Relaxed crystal structures

BaPdF6 (R-3m), relaxed in r2SCAN+rVV10:
{"group": "R-3m", "cell": {"a": 7.418, "c": 7.135}, "sites": [["Pd", "3a", 0, 0, 0], ["Ba", "3b", 0, 0, 0.5], ["F", "18h", 0.1174, -0.1174, 0.1648]]}

SrPdF6 (R-3m), relaxed in r2SCAN+rVV10:
{"group": "R-3m", "cell": {"a": 7.179, "c": 6.893}, "sites": [["Pd", "3a", 0, 0, 0], ["Sr", "3b", 0, 0, 0.5], ["F", "18h", 0.1195, -0.1195, 0.174]]}

BaPd3As2Te2 (R-3m), relaxed in r2SCAN+rVV10:
{"group": "R-3m", "cell": {"a": 6.807, "c": 15.896}, "sites": [["Ba", "3a", 0, 0, 0], ["Pd", "9e", 0.5, 0, 0], ["As", "6c", 0, 0, 0.4247], ["Te", "6c", 0, 0, 0.2231]]}

HgPdF6 (R-3m), relaxed in LDA:
{"group": "R-3m", "cell": {"a": 6.886, "c": 6.72}, "sites": [["Pd", "3a", 0, 0, 0], ["Hg", "3b", 0, 0, 0.5], ["F", "18h", 0.1213, -0.1213, 0.1806]]}

RbPd3AsTe3 (R3m), relaxed in r2SCAN+rVV10:
{"group": "R3m", "cell": {"a": 7.047, "c": 16.538}, "sites": [["Rb", "3a", 0, 0, 0], ["Pd", "9b", 0.4986, 0.5014, 0.0005], ["As", "3a", 0, 0, 0.4113], ["Te", "3a", 0, 0, 0.5704], ["Te", "3a", 0, 0, 0.2298], ["Te", "3a", 0, 0, 0.7694]]}

CaPdF6 (R-3m), relaxed in r2SCAN+rVV10:
{"group": "R-3m", "cell": {"a": 6.998, "c": 6.768}, "sites": [["Pd", "3a", 0, 0, 0], ["Ca", "3b", 0, 0, 0.5], ["F", "18h", 0.121, -0.121, 0.1798]]}
